Relaxed surfaces of TcMg13Ni4O18 (P4/nmm)

Miller indices refer to the conventional cell with roughly a = 8.9 Å, c = 8.4 Å. A slab's termination, or an adsorbate's site, needn't be the most stable one. Unless it was free, the lattice is the bulk crystal's, which may come from another functional.

A (001) slab with CO added as an adsorbate (1 C, 26 Mg, 8 Ni, 37 O and 2 Tc atoms, net moment 2 μB), relaxed in r2SCAN+U with the first 18 atoms held:
74
Lattice="8.9254 0 0 0 8.9254 0 0 0 20.808" pbc="T T F"
Tc 2.227 2.233 5.605
O 0.754 0.763 5.947
O 3.7 0.759 5.946
O 0.756 3.703 5.944
O 3.697 3.705 5.947
O 6.691 0.747 5.955
Mg 5.226 2.232 6.014
Mg 8.152 2.233 6.018
O 6.689 3.718 5.953
Mg 2.226 5.232 6.017
Mg 5.201 5.207 6.013
Mg 8.177 5.208 6.013
O 0.741 6.695 5.953
O 3.712 6.694 5.955
O 6.69 6.695 5.961
Mg 2.228 8.159 6.015
Mg 5.203 8.182 6.014
Mg 8.177 8.184 6.013
Mg 0.771 0.779 8.127
Mg 3.68 0.778 8.127
Ni 6.688 0.756 8.08
O 5.186 2.233 8.081
O 8.19 2.233 8.083
Mg 0.771 3.687 8.128
Mg 3.679 3.687 8.127
Ni 6.688 3.71 8.079
O 2.225 5.194 8.082
O 5.188 5.195 8.077
O 8.189 5.195 8.077
Ni 0.748 6.696 8.079
Ni 3.702 6.695 8.08
Mg 6.689 6.695 8.076
O 2.225 8.197 8.082
O 5.188 8.196 8.078
O 8.189 8.196 8.077
O 2.225 2.233 8.309
O 0.722 0.73 10.219
O 3.727 0.73 10.219
O 6.687 0.742 10.182
Ni 5.205 2.233 10.208
Ni 8.169 2.233 10.208
O 0.722 3.736 10.219
O 3.727 3.736 10.219
O 6.687 3.724 10.182
Ni 2.224 5.214 10.208
Mg 5.2 5.208 10.174
Mg 8.175 5.208 10.174
O 0.733 6.696 10.182
O 3.715 6.696 10.183
O 6.687 6.696 10.165
Ni 2.224 8.177 10.208
Mg 5.199 8.183 10.174
Mg 8.175 8.183 10.174
Mg 2.225 2.233 10.263
Mg 0.74 0.749 12.274
Mg 3.707 0.749 12.274
Mg 6.686 0.768 12.264
O 2.224 2.233 12.327
O 5.202 2.233 12.331
O 8.17 2.233 12.331
Mg 0.74 3.717 12.274
Mg 3.707 3.717 12.274
Mg 6.686 3.699 12.264
O 2.224 5.212 12.331
O 5.182 5.192 12.266
O 8.191 5.192 12.267
Mg 0.759 6.696 12.264
Mg 3.689 6.696 12.264
O 2.224 8.18 12.331
O 5.182 8.2 12.267
O 8.191 8.2 12.267
Tc 6.686 6.696 12.556
C 6.682 6.694 14.361
O 6.671 6.688 15.54

A (001) slab (26 Mg, 8 Ni, 36 O and 2 Tc atoms), relaxed in r2SCAN+U with the first 18 atoms held:
72
Lattice="8.9254 0 0 0 8.9254 0 0 0 20.808" pbc="T T F"
Tc 2.227 2.233 5.605
O 0.754 0.763 5.947
O 3.7 0.759 5.946
O 0.756 3.703 5.944
O 3.697 3.705 5.947
O 6.691 0.747 5.955
Mg 5.226 2.232 6.014
Mg 8.152 2.233 6.018
O 6.689 3.718 5.953
Mg 2.226 5.232 6.017
Mg 5.201 5.207 6.013
Mg 8.177 5.208 6.013
O 0.741 6.695 5.953
O 3.712 6.694 5.955
O 6.69 6.695 5.961
Mg 2.228 8.159 6.015
Mg 5.203 8.182 6.014
Mg 8.177 8.184 6.013
Mg 0.773 0.778 8.125
Mg 3.681 0.777 8.125
Ni 6.689 0.753 8.081
O 5.188 2.232 8.084
O 8.19 2.232 8.086
Mg 0.772 3.686 8.125
Mg 3.68 3.686 8.125
Ni 6.689 3.71 8.081
O 2.226 5.193 8.085
O 5.186 5.191 8.074
O 8.193 5.191 8.073
Ni 0.748 6.695 8.08
Ni 3.705 6.694 8.081
Mg 6.689 6.694 8.063
O 2.226 8.196 8.084
O 5.186 8.198 8.074
O 8.193 8.198 8.074
O 2.227 2.231 8.308
O 6.689 6.694 10.116
O 0.723 0.728 10.218
O 3.729 0.728 10.218
O 6.689 0.735 10.187
Ni 5.208 2.231 10.212
Ni 8.17 2.231 10.212
O 0.723 3.734 10.218
O 3.729 3.734 10.218
O 6.689 3.728 10.187
Ni 2.226 5.213 10.212
Mg 5.201 5.206 10.175
Mg 8.177 5.206 10.174
O 0.73 6.694 10.187
O 3.722 6.694 10.187
Ni 2.226 8.175 10.212
Mg 5.201 8.182 10.175
Mg 8.177 8.182 10.175
Mg 2.226 2.231 10.262
Mg 0.742 0.747 12.27
Mg 3.709 0.747 12.27
Mg 6.688 0.752 12.264
O 2.226 2.231 12.331
O 5.204 2.231 12.337
O 8.173 2.231 12.337
Mg 0.742 3.715 12.27
Mg 3.709 3.715 12.27
Mg 6.688 3.71 12.264
O 2.226 5.209 12.337
O 5.169 5.174 12.305
O 8.208 5.174 12.306
Mg 0.747 6.694 12.264
Mg 3.705 6.694 12.265
O 2.226 8.178 12.337
O 5.169 8.213 12.306
O 8.208 8.213 12.306
Tc 6.688 6.693 12.534

A (001) slab with H2O added as an adsorbate (2 H, 26 Mg, 8 Ni, 37 O and 2 Tc atoms), relaxed in r2SCAN+U with the first 18 atoms held:
75
Lattice="8.9254 0 0 0 8.9254 0 0 0 20.808" pbc="T T F"
Tc 2.227 2.233 5.605
O 0.754 0.763 5.947
O 3.7 0.759 5.946
O 0.756 3.703 5.944
O 3.697 3.705 5.947
O 6.691 0.747 5.955
Mg 5.226 2.232 6.014
Mg 8.152 2.233 6.018
O 6.689 3.718 5.953
Mg 2.226 5.232 6.017
Mg 5.201 5.207 6.013
Mg 8.177 5.208 6.013
O 0.741 6.695 5.953
O 3.712 6.694 5.955
O 6.69 6.695 5.961
Mg 2.228 8.159 6.015
Mg 5.203 8.182 6.014
Mg 8.177 8.184 6.013
Mg 6.69 6.692 8.035
Mg 0.769 0.778 8.134
Mg 3.685 0.777 8.133
Ni 6.69 0.754 8.084
O 5.191 2.232 8.093
O 8.188 2.233 8.096
Mg 0.77 3.688 8.133
Mg 3.684 3.688 8.133
Ni 6.689 3.711 8.091
O 2.226 5.196 8.092
O 5.177 5.181 8.064
O 8.203 5.181 8.064
Ni 0.747 6.696 8.082
Ni 3.707 6.695 8.082
O 2.227 8.196 8.089
O 5.179 8.208 8.064
O 8.202 8.208 8.064
O 2.227 2.231 8.328
O 6.69 6.689 10.007
O 0.711 0.719 10.242
O 3.741 0.716 10.238
O 6.692 0.727 10.208
Ni 5.215 2.239 10.225
Ni 8.163 2.24 10.228
O 0.717 3.747 10.235
O 3.736 3.748 10.237
O 6.691 3.725 10.225
Ni 2.229 5.218 10.213
Mg 5.231 5.22 10.173
Mg 8.148 5.221 10.174
O 0.731 6.702 10.199
O 3.723 6.702 10.198
Ni 2.227 8.181 10.211
Mg 5.227 8.158 10.165
Mg 8.153 8.158 10.167
Mg 2.229 2.234 10.276
Mg 0.743 0.753 12.287
Mg 3.713 0.754 12.283
Mg 6.688 0.786 12.274
O 2.225 2.238 12.34
O 5.191 2.222 12.33
Mg 0.741 3.727 12.27
Mg 3.719 3.722 12.283
O 2.229 5.214 12.349
O 5.202 5.259 12.302
O 8.184 5.26 12.312
Mg 0.774 6.702 12.269
Mg 3.686 6.7 12.27
O 2.229 8.187 12.349
O 8.188 2.229 12.357
Mg 6.682 3.689 12.435
O 5.218 8.174 12.369
O 8.165 8.176 12.374
Tc 6.691 6.709 12.644
H 6.559 5.112 14.428
O 6.537 4.101 14.522
H 7.258 3.884 15.122
